Relaxed structures: P6/mmm BaAg5(0001) on Fm-3m HfB12(111)

3 cells of BaAg5(0001) on 4 of HfB12(111), with [01-10] along [10-1]; the film is strained by +3.2% and +3.2% in the plane and −2.9% along its normal. The learned potential PET-MAD placed the film on the substrate, for up to three pairs of terminations. DFT then relaxed up to 6 Å on each side of the interface, with the rest of the substrate held and the rest of the film rigid, and the same atoms of each slab alone.

The interface (45 Ag, 144 B, 9 Ba and 12 Hf atoms), relaxed in r2SCAN+rVV10:
210
Lattice="10.4137 0 0 -5.2068 9.0185 0 0 0 38.4" pbc="T T F"
B 2.607 0.581 7.021
B 7.814 0.581 7.021
B 1.802 1.966 7.023
B 3.405 1.969 7.022
B 7.009 1.966 7.023
B 8.612 1.969 7.022
B 0.004 5.09 7.021
B 5.211 5.09 7.021
B -0.801 6.475 7.023
B 0.801 6.478 7.022
B 4.406 6.475 7.023
B 6.008 6.478 7.022
Hf 5.2 0.007 7.91
Hf 10.407 0.007 7.91
Hf 2.597 4.516 7.91
Hf 7.804 4.516 7.91
B -0.868 2.506 8.274
B 0.868 2.508 8.272
B 4.339 2.506 8.274
B 6.075 2.508 8.272
B 0.001 4.012 8.272
B 5.208 4.012 8.272
B -3.472 7.016 8.274
B -1.735 7.017 8.272
B 1.735 7.016 8.274
B 3.471 7.017 8.272
B -2.602 8.521 8.272
B 2.605 8.521 8.272
B 1.719 0.025 9.738
B 3.486 0.025 9.74
B 6.925 0.025 9.738
B 8.693 0.025 9.74
B 0.879 1.478 9.737
B 4.325 1.479 9.74
B 6.086 1.478 9.737
B 9.532 1.479 9.74
B 1.763 3.007 9.739
B 3.441 3.008 9.74
B 6.97 3.007 9.739
B 8.648 3.008 9.74
B -0.885 4.534 9.738
B 0.883 4.534 9.74
B 4.322 4.534 9.738
B 6.09 4.534 9.74
B -1.724 5.987 9.737
B 1.722 5.988 9.74
B 3.482 5.987 9.737
B 6.929 5.988 9.74
B -0.84 7.517 9.739
B 0.838 7.517 9.74
B 4.367 7.517 9.739
B 6.045 7.517 9.74
B 0.001 1.986 11.186
B 5.207 1.986 11.186
B -0.883 3.517 11.187
B 0.884 3.517 11.187
B 4.324 3.517 11.187
B 6.091 3.517 11.187
B -2.603 6.496 11.186
B 2.604 6.496 11.186
B -3.487 8.026 11.187
B -1.72 8.026 11.187
B 1.72 8.026 11.187
B 3.487 8.026 11.187
Hf 2.603 1.503 11.863
Hf 7.81 1.503 11.863
Hf 0 6.012 11.863
Hf 5.207 6.012 11.863
B 0 1.021 12.545
B 5.207 1.021 12.545
B -1.719 3.999 12.545
B 1.719 3.999 12.545
B 3.487 3.999 12.545
B 6.926 3.999 12.545
B -2.603 5.53 12.545
B 2.603 5.53 12.545
B -4.323 8.508 12.545
B -0.884 8.508 12.545
B 0.884 8.508 12.545
B 4.323 8.508 12.545
B 1.768 0 13.989
B 3.439 0 13.989
B 6.975 0 13.989
B 8.646 0 13.989
B -0.884 1.531 13.989
B 0.884 1.531 13.989
B 4.323 1.531 13.989
B 6.091 1.531 13.989
B -1.719 2.978 13.989
B 1.719 2.978 13.989
B 3.487 2.978 13.989
B 6.926 2.978 13.989
B -0.835 4.509 13.989
B 0.835 4.509 13.989
B 4.372 4.509 13.989
B 6.042 4.509 13.989
B -3.488 6.04 13.989
B -1.719 6.04 13.989
B 1.719 6.04 13.989
B 3.487 6.04 13.989
B -4.323 7.487 13.989
B -0.884 7.487 13.989
B 0.884 7.487 13.989
B 4.323 7.487 13.989
B 0.842 0.524 15.428
B 7.915 3.443 15.449
B 2.566 3.526 15.416
B -1.625 4.946 15.449
B 3.5 5.018 15.434
B 6.992 4.986 15.401
B 5.215 7.987 15.433
B 9.466 0.453 15.454
B 4.251 0.556 15.487
B 6.011 0.613 15.46
B 1.739 5.113 15.453
B -0.136 8.017 15.457
Hf 0.143 2.897 16.028
Hf 5.026 3.06 16.181
Hf 2.817 7.399 16.197
Hf -2.754 7.633 16.211
B 6.096 5.497 16.692
B 1.696 1.013 16.787
B 6.828 1.329 16.818
B 2.576 2.536 16.763
B 4.346 5.489 16.809
B 0.972 5.776 16.85
B -0.343 6.943 16.807
B 5.218 7.009 16.798
B 8.516 0.787 16.853
B 3.449 1.028 16.92
B 8.136 2.488 16.852
B -0.683 5.222 16.852
B 0.912 7.45 17.93
B 1.786 8.983 17.938
B 6.879 2.915 17.996
B -1.702 6.078 18.01
B 1.604 3.035 18.115
B 6.08 4.436 18.098
B 0.752 4.525 18.079
B -3.415 6.019 18.104
B 0.762 1.558 18.164
B 9.459 1.552 18.152
B 3.461 2.996 18.211
B -3.506 9.01 18.232
B 4.38 4.441 18.273
B 1.801 6.043 18.324
B -4.282 7.486 18.261
B 4.368 7.462 18.344
B -0.85 7.565 18.339
B 3.447 8.906 18.309
B 6.034 1.43 18.351
B 8.648 3.046 18.429
B -0.937 4.497 18.419
B 3.514 5.974 18.358
B -1.725 8.999 18.425
B 4.341 1.469 18.456
Ag 7.279 2.618 20.278
Ag -1.201 5.938 20.281
Ag 3.891 2.659 20.446
Ag 4.278 8.775 20.405
Ag -2.913 8.975 20.447
Ag 2.395 5.572 20.454
Ba 0.695 8.636 20.622
Ba 0.38 2.86 20.664
Ba 5.747 5.756 20.714
Ag -2.084 4.263 22.518
Ag 8.371 1.234 22.593
Ag 5.766 2.702 22.63
Ag 0.557 5.75 22.609
Ag 3.225 7.244 22.636
Ag -2.02 7.277 22.622
Ag 3.192 1.236 22.727
Ag 3.176 4.201 22.703
Ag -4.602 8.793 22.692
Ag 7.564 2.776 24.798
Ag -1.178 5.691 24.797
Ag 2.3 5.779 24.823
Ag 4.023 8.757 24.828
Ba 0.6 2.731 24.947
Ag 4.079 2.735 24.866
Ag -2.878 8.731 24.859
Ba 0.578 8.752 24.92
Ba 5.773 5.752 24.962
Ag 3.191 1.234 27.038
Ag 8.397 1.234 27.038
Ag 5.794 2.737 27.038
Ag -2.016 4.24 27.038
Ag 3.191 4.24 27.038
Ag 0.587 5.743 27.038
Ag -2.016 7.246 27.038
Ag 3.191 7.246 27.038
Ag -4.62 8.749 27.038
Ag 4.059 2.745 29.225
Ag 7.532 2.74 29.226
Ag 2.325 5.746 29.226
Ag -1.148 5.751 29.225
Ag -2.882 8.752 29.226
Ag 4.059 8.757 29.225
Ba 0.586 2.738 29.393
Ba 5.793 5.744 29.393
Ba 0.586 8.75 29.393
Ag 3.19 1.238 31.394
Ag 8.393 1.237 31.397
Ag 5.79 2.743 31.396
Ag -2.016 4.244 31.394
Ag 3.186 4.244 31.397
Ag 0.583 5.749 31.396
Ag -2.021 7.25 31.397
Ag 3.19 7.25 31.394
Ag -4.623 8.755 31.396

The strained slab of P6/mmm BaAg5(0001) alone (45 Ag and 9 Ba atoms), relaxed in r2SCAN+rVV10:
54
Lattice="10.4137 0 0 -5.2068 9.0185 0 0 0 25.6" pbc="T T F"
Ag 7.568 2.707 7.324
Ba 0.656 2.761 7.267
Ag 4.158 2.815 7.325
Ag 2.361 5.713 7.324
Ag -1.049 5.821 7.325
Ba 5.863 5.767 7.267
Ag -2.846 8.719 7.324
Ba 0.656 8.773 7.267
Ag 4.158 8.827 7.325
Ag 3.26 1.257 9.513
Ag 8.467 1.257 9.54
Ag 5.863 2.76 9.54
Ag -1.947 4.263 9.513
Ag 3.26 4.263 9.54
Ag 0.657 5.766 9.54
Ag -1.947 7.269 9.54
Ag 3.26 7.269 9.513
Ag -4.55 8.772 9.54
Ag 4.13 2.759 11.737
Ag 7.599 2.757 11.737
Ag -1.077 5.766 11.737
Ag 2.392 5.763 11.737
Ag -2.815 8.769 11.737
Ag 4.13 8.772 11.737
Ba 0.658 2.759 11.777
Ba 5.865 5.765 11.777
Ba 0.658 8.771 11.777
Ag 3.262 1.253 13.961
Ag 8.469 1.253 13.961
Ag 5.866 2.756 13.961
Ag -1.945 4.259 13.961
Ag 3.262 4.259 13.961
Ag 0.659 5.763 13.961
Ag -1.945 7.266 13.961
Ag 3.262 7.266 13.961
Ag -4.548 8.769 13.961
Ag 4.131 2.764 16.148
Ag 7.604 2.759 16.149
Ag -1.076 5.77 16.148
Ag 2.397 5.766 16.149
Ag -2.81 8.772 16.149
Ag 4.131 8.776 16.148
Ba 0.658 2.757 16.316
Ba 5.865 5.763 16.316
Ba 0.658 8.77 16.316
Ag 3.262 1.258 18.317
Ag 8.465 1.257 18.32
Ag 5.862 2.762 18.319
Ag -1.945 4.264 18.317
Ag 3.258 4.263 18.32
Ag 0.655 5.768 18.319
Ag -1.949 7.269 18.32
Ag 3.262 7.27 18.317
Ag -4.552 8.774 18.319

The interface (45 Ag, 144 B, 9 Ba and 12 Hf atoms), relaxed in r2SCAN+rVV10:
210
Lattice="10.4137 0 0 -5.2068 9.0185 0 0 0 38.4" pbc="T T F"
B 2.607 0.581 7.199
B 7.814 0.581 7.199
B 1.802 1.966 7.201
B 3.405 1.969 7.2
B 7.009 1.966 7.201
B 8.612 1.969 7.2
B 0.004 5.09 7.199
B 5.211 5.09 7.199
B -0.801 6.475 7.201
B 0.801 6.478 7.2
B 4.406 6.475 7.201
B 6.008 6.478 7.2
Hf 5.2 0.007 8.088
Hf 10.407 0.007 8.088
Hf 2.597 4.516 8.088
Hf 7.804 4.516 8.088
B 0.868 2.508 8.449
B 6.075 2.508 8.449
B 0.001 4.012 8.45
B 5.208 4.012 8.45
B -1.735 7.017 8.449
B 3.471 7.017 8.449
B -2.602 8.521 8.45
B 2.605 8.521 8.45
B -0.868 2.506 8.451
B 4.339 2.506 8.451
B -3.472 7.016 8.451
B 1.735 7.016 8.451
B 1.719 0.025 9.916
B 3.486 0.025 9.918
B 6.925 0.025 9.916
B 8.693 0.025 9.918
B 0.879 1.478 9.915
B 4.325 1.479 9.918
B 6.086 1.478 9.915
B 9.532 1.479 9.918
B 1.763 3.007 9.917
B 3.441 3.008 9.918
B 6.97 3.007 9.917
B 8.648 3.008 9.918
B -0.885 4.534 9.916
B 0.883 4.534 9.918
B 4.322 4.534 9.916
B 6.09 4.534 9.918
B -1.724 5.987 9.915
B 1.722 5.988 9.918
B 3.482 5.987 9.915
B 6.929 5.988 9.918
B -0.84 7.517 9.917
B 0.838 7.517 9.918
B 4.367 7.517 9.917
B 6.045 7.517 9.918
B 0.001 1.986 11.364
B 5.207 1.986 11.364
B -0.883 3.517 11.365
B 0.884 3.517 11.365
B 4.324 3.517 11.365
B 6.091 3.517 11.365
B -2.603 6.496 11.364
B 2.604 6.496 11.364
B -3.487 8.026 11.365
B -1.72 8.026 11.365
B 1.72 8.026 11.365
B 3.487 8.026 11.365
Hf 2.603 1.503 12.041
Hf 7.81 1.503 12.041
Hf 0 6.012 12.041
Hf 5.207 6.012 12.041
B 0 1.021 12.723
B 5.207 1.021 12.723
B -1.719 3.999 12.723
B 1.719 3.999 12.723
B 3.487 3.999 12.723
B 6.926 3.999 12.723
B -2.603 5.53 12.723
B 2.603 5.53 12.723
B -4.323 8.508 12.723
B -0.884 8.508 12.723
B 0.884 8.508 12.723
B 4.323 8.508 12.723
B 1.768 0 14.166
B 3.439 0 14.166
B 6.975 0 14.166
B 8.646 0 14.166
B -0.884 1.531 14.166
B 0.884 1.531 14.166
B 4.323 1.531 14.166
B 6.091 1.531 14.166
B -1.719 2.978 14.166
B 1.719 2.978 14.166
B 3.487 2.978 14.166
B 6.926 2.978 14.166
B -0.835 4.509 14.166
B 0.835 4.509 14.166
B 4.372 4.509 14.166
B 6.042 4.509 14.166
B -3.488 6.04 14.166
B -1.719 6.04 14.166
B 1.719 6.04 14.166
B 3.487 6.04 14.166
B -4.323 7.487 14.166
B -0.884 7.487 14.166
B 0.884 7.487 14.166
B 4.323 7.487 14.166
B 0.878 0.512 15.611
B 4.316 0.509 15.606
B 6.091 0.51 15.601
B 9.526 0.504 15.617
B 2.609 3.493 15.614
B 7.808 3.491 15.614
B -1.721 5.014 15.611
B 1.724 5.022 15.616
B 3.496 5.024 15.615
B 6.921 5.024 15.616
B -0.002 7.993 15.604
B 5.21 7.993 15.617
Hf 0.007 3.012 16.485
Hf 5.226 3.051 16.46
Hf -2.626 7.499 16.464
Hf 2.655 7.507 16.477
B 3.465 0.992 16.948
B 6.946 1.004 16.944
B 1.707 1.021 16.973
B 8.705 1.004 16.979
B 2.593 2.523 16.98
B 7.831 2.521 16.981
B -0.866 5.479 16.972
B 0.881 5.486 16.975
B 4.332 5.504 16.99
B 6.095 5.503 16.99
B -0.007 7.011 16.953
B 5.21 7.032 16.994
B 4.378 1.516 18.387
B 6.049 1.508 18.396
B 3.51 3.021 18.425
B 6.918 3.027 18.43
B -1.748 6.047 18.412
B 1.771 6.047 18.414
B 0.89 7.544 18.398
B -0.865 7.558 18.417
B -3.448 8.998 18.417
B -1.709 8.997 18.41
B 1.73 9.003 18.398
B 3.468 8.99 18.431
B -0.842 1.54 18.457
B 0.854 1.539 18.46
B -1.697 3.01 18.467
B 1.711 3.017 18.465
B -0.843 4.488 18.464
B 0.858 4.483 18.462
B 4.367 4.513 18.483
B 6.064 4.506 18.476
B -3.457 6.046 18.463
B 3.48 6.042 18.475
B -4.313 7.509 18.477
B 4.333 7.516 18.485
Ag 0.014 0.004 20.184
Ag 2.706 1.46 20.223
Ag 7.72 1.457 20.226
Ag -2.593 4.524 20.18
Ag 2.603 4.517 20.184
Ag 0.007 6.124 20.222
Ag 5.216 2.805 20.436
Ag -2.413 7.629 20.444
Ag 2.426 7.629 20.441
Ba 5.216 6.013 21.399
Ba 0.001 3.01 21.475
Ba 5.213 0.008 22.283
Ag 1.62 0.082 22.465
Ag 8.81 0.078 22.46
Ag 3.354 3.082 22.462
Ag 7.076 3.08 22.459
Ag -1.718 5.876 22.462
Ag 1.737 5.875 22.462
Ag 2.644 1.493 24.624
Ag 7.812 1.505 24.611
Ag 5.219 3.013 24.568
Ag 0.009 6.03 24.614
Ag -2.591 7.522 24.569
Ag 2.608 7.525 24.579
Ag 0.01 0 24.659
Ag -2.602 4.521 24.663
Ag 2.619 4.518 24.657
Ag 1.747 0.007 26.8
Ba 5.218 0.007 26.8
Ag 8.689 0.007 26.8
Ba 0.011 3.013 26.8
Ag 3.483 3.013 26.8
Ag 6.954 3.013 26.8
Ag -1.724 6.02 26.8
Ag 1.747 6.02 26.8
Ba 5.218 6.02 26.8
Ag 0.012 0.011 29.021
Ag 2.609 1.513 29.014
Ag 7.818 1.509 29.019
Ag 5.218 3.018 29.021
Ag -2.597 4.519 29.014
Ag 2.611 4.515 29.019
Ag 0.012 6.024 29.021
Ag -2.596 7.522 29.019
Ag 2.61 7.526 29.014
Ag 1.749 0.014 31.226
Ag 8.686 0.012 31.226
Ag 3.479 3.018 31.226
Ag 6.956 3.02 31.226
Ag -1.728 6.025 31.226
Ag 1.749 6.026 31.226
Ba 5.219 0.012 31.275
Ba 0.012 3.018 31.275
Ba 5.219 6.024 31.275

The strained slab of P6/mmm BaAg5(0001) alone (45 Ag and 9 Ba atoms), relaxed in r2SCAN+rVV10:
54
Lattice="10.4137 0 0 -5.2068 9.0185 0 0 0 25.6" pbc="T T F"
Ag 2.594 1.391 7.284
Ag 7.801 1.391 7.275
Ag 5.198 2.895 7.275
Ag 2.594 4.397 7.275
Ag 7.801 4.398 7.284
Ag -0.009 5.901 7.275
Ag -2.612 7.403 7.275
Ag 2.594 7.404 7.284
Ag 5.198 8.907 7.275
Ba -0.009 2.894 9.216
Ba 5.198 5.9 9.216
Ba -0.009 8.906 9.216
Ag 3.464 2.896 9.448
Ag 6.932 2.891 9.448
Ag -1.743 5.902 9.448
Ag 1.725 5.897 9.448
Ag -3.481 8.903 9.448
Ag 3.464 8.909 9.448
Ag 2.595 1.39 11.625
Ag 7.803 1.39 11.629
Ag 5.2 2.894 11.629
Ag 2.596 4.396 11.629
Ag 7.802 4.396 11.625
Ag -0.007 5.9 11.629
Ag -2.611 7.402 11.629
Ag 2.595 7.402 11.625
Ag 5.2 8.906 11.629
Ba -0.006 2.892 13.845
Ag 3.465 2.892 13.845
Ag 6.937 2.892 13.845
Ag -1.741 5.898 13.845
Ag 1.73 5.898 13.845
Ba 5.201 5.898 13.845
Ag -3.477 8.904 13.845
Ba -0.006 8.904 13.845
Ag 3.465 8.904 13.845
Ag 2.592 1.392 16.059
Ag 7.801 1.387 16.064
Ag 5.201 2.896 16.066
Ag 2.594 4.394 16.064
Ag 7.799 4.398 16.059
Ag -0.005 5.902 16.066
Ag -2.613 7.4 16.064
Ag 2.592 7.404 16.059
Ag 5.201 8.908 16.066
Ba -0.005 2.896 18.32
Ag 3.462 2.897 18.271
Ag 6.939 2.898 18.27
Ag -1.745 5.903 18.271
Ag 1.732 5.904 18.27
Ba 5.202 5.902 18.32
Ag -3.475 8.91 18.27
Ba -0.005 8.909 18.32
Ag 3.462 8.909 18.271

The interface (45 Ag, 144 B, 9 Ba and 12 Hf atoms), relaxed in r2SCAN+rVV10:
210
Lattice="10.4137 0 0 -5.2068 9.0185 0 0 0 38.4" pbc="T T F"
B 0.519 1.277 7.078
B 5.726 1.277 7.078
B -1.231 4.288 7.067
B 3.976 4.288 7.067
B -2.084 5.786 7.078
B 3.122 5.786 7.078
B -3.834 8.797 7.067
B 1.373 8.797 7.067
B 4.021 1.313 7.367
B 9.228 1.313 7.367
B 3.189 2.789 7.392
B 8.396 2.789 7.392
B 0.443 4.391 7.431
B 5.65 4.391 7.431
B 1.418 5.822 7.367
B 6.625 5.822 7.367
B 0.586 7.298 7.392
B 5.793 7.298 7.392
B -2.161 8.9 7.431
B 3.046 8.9 7.431
B 1.444 2.669 7.453
B 6.651 2.669 7.453
B -1.16 7.178 7.453
B 4.047 7.178 7.453
B 0.035 1.965 8.695
B 5.242 1.965 8.695
B -0.87 3.58 8.7
B 4.337 3.58 8.7
B -2.569 6.474 8.695
B 2.638 6.474 8.695
B -3.473 8.089 8.7
B 1.734 8.089 8.7
B 0.853 3.489 8.835
B 6.06 3.489 8.835
B -1.751 7.998 8.835
B 3.456 7.998 8.835
Hf 2.595 1.493 9.596
Hf 7.802 1.493 9.596
Hf -0.009 6.002 9.596
Hf 5.198 6.002 9.596
B 0 1.025 10.113
B 5.207 1.025 10.113
B -1.711 4.015 10.115
B 3.496 4.015 10.115
B -2.603 5.534 10.113
B 2.604 5.534 10.113
B -4.315 8.524 10.115
B 0.892 8.524 10.115
B 1.728 3.997 10.153
B 6.935 3.997 10.153
B -0.875 8.507 10.153
B 4.332 8.507 10.153
B 1.768 0 11.579
B 3.439 0 11.579
B 6.975 0 11.579
B 8.646 0 11.579
B -0.884 1.531 11.579
B 0.884 1.531 11.579
B 4.323 1.531 11.579
B 6.091 1.531 11.579
B -1.719 2.978 11.579
B 1.719 2.978 11.579
B 3.487 2.978 11.579
B 6.926 2.978 11.579
B -0.835 4.509 11.579
B 0.835 4.509 11.579
B 4.372 4.509 11.579
B 6.042 4.509 11.579
B -3.488 6.04 11.579
B -1.719 6.04 11.579
B 1.719 6.04 11.579
B 3.487 6.04 11.579
B -4.323 7.487 11.579
B -0.884 7.487 11.579
B 0.884 7.487 11.579
B 4.323 7.487 11.579
B 0.884 0.51 13.022
B 4.323 0.51 13.022
B 6.091 0.51 13.022
B 9.53 0.51 13.022
B 2.603 3.488 13.022
B 7.81 3.488 13.022
B -1.719 5.02 13.022
B 1.719 5.02 13.022
B 3.487 5.02 13.022
B 6.926 5.02 13.022
B 0 7.998 13.022
B 5.207 7.998 13.022
Hf 0 3.006 13.704
Hf 5.207 3.006 13.704
Hf -2.603 7.515 13.704
Hf 2.603 7.515 13.704
B 1.756 0.992 14.378
B 3.542 1.025 14.394
B 6.93 0.985 14.399
B 8.702 0.994 14.394
B 2.614 2.531 14.393
B 7.805 2.52 14.398
B -0.872 5.436 14.402
B 0.894 5.486 14.389
B 4.316 5.5 14.392
B 6.081 5.529 14.37
B -0.009 7 14.382
B 5.152 7.054 14.401
B -0.789 1.526 15.766
B 0.892 1.515 15.839
B 1.733 3.053 15.839
B 6.876 3.064 15.768
B 4.293 4.482 15.829
B 6.045 4.526 15.824
B -3.456 6.028 15.807
B -1.772 5.998 15.824
B 1.779 5.988 15.83
B -0.89 7.521 15.819
B 0.865 7.486 15.843
B -4.332 7.555 15.818
B 1.713 8.933 15.769
B -3.469 8.994 15.808
B -1.71 8.994 15.815
B 4.441 1.471 15.865
B 3.506 3.003 15.857
B -0.952 4.431 15.87
B 0.845 4.482 15.865
B 3.459 6.043 15.87
B 4.315 7.621 15.876
B 8.693 0.077 15.973
B 6.131 1.448 15.976
B 8.599 2.981 15.972
B 2.595 0.501 17.277
B 7.471 0.545 17.262
B 8.8 1.691 17.258
B 3.6 1.947 17.326
B 1.832 2.085 17.313
B 7.139 2.268 17.263
B -0.131 4.918 17.338
B 5.066 5.068 17.301
B 0.885 6.367 17.305
B -0.875 6.516 17.29
B 6.069 6.514 17.273
B 4.311 6.664 17.344
Hf 2.619 4.491 17.775
Hf -2.671 4.709 17.78
Hf -0.149 8.86 17.787
Hf -4.989 8.966 17.777
B -0.671 2.132 18.604
B 4.662 2.358 18.589
B 0.902 2.609 18.602
B 6.287 2.875 18.6
B -0.312 3.796 18.603
B 5.089 3.998 18.594
B 1.806 6.917 18.593
B -3.422 6.998 18.565
B -1.749 7.071 18.586
B 3.436 7.387 18.606
B -2.655 8.485 18.577
B 2.168 8.52 18.608
Ag 8.819 0.121 20.298
Ag 6.099 1.348 20.314
Ag 8.503 3.067 20.307
Ag 3.503 3.071 20.41
Ag 0.944 4.417 20.392
Ag 3.408 5.971 20.386
Ag 3.556 0.022 20.481
Ag -1.77 5.923 20.49
Ag 6.012 7.568 20.485
Ba 0.867 1.543 22.229
Ba 0.926 7.485 22.163
Ba 6.029 4.472 22.25
Ag 7.816 1.493 22.537
Ag 4.362 1.487 22.619
Ag -0.854 4.484 22.605
Ag 2.602 4.513 22.641
Ag 4.309 7.516 22.605
Ag -2.584 7.522 22.651
Ag 3.484 -0.001 24.799
Ag 8.683 0.013 24.754
Ag 6.101 1.498 24.761
Ag -1.718 2.976 24.761
Ag 3.494 3.001 24.784
Ag 0.865 4.489 24.788
Ag -1.758 5.976 24.787
Ag 3.458 6.027 24.793
Ag 6.067 7.512 24.782
Ba 0.874 1.497 26.972
Ag 4.346 1.497 26.972
Ag 7.817 1.497 26.972
Ag -0.861 4.503 26.972
Ag 2.61 4.503 26.972
Ba 6.081 4.503 26.972
Ag -2.597 7.509 26.972
Ba 0.874 7.509 26.972
Ag 4.346 7.509 26.972
Ag 6.081 1.501 29.193
Ag -1.734 3.003 29.186
Ag 3.474 2.999 29.191
Ag 0.875 4.507 29.193
Ag -1.732 6.005 29.191
Ag 3.472 6.009 29.186
Ag -4.332 7.513 29.193
Ag -1.734 9.015 29.186
Ag 3.474 9.011 29.191
Ba 0.875 1.502 31.447
Ag 4.342 1.502 31.398
Ag 7.819 1.503 31.398
Ag -0.865 4.508 31.398
Ag 2.612 4.51 31.398
Ba 6.082 4.508 31.447
Ag -2.595 7.516 31.398
Ba 0.875 7.514 31.447
Ag 4.342 7.514 31.398
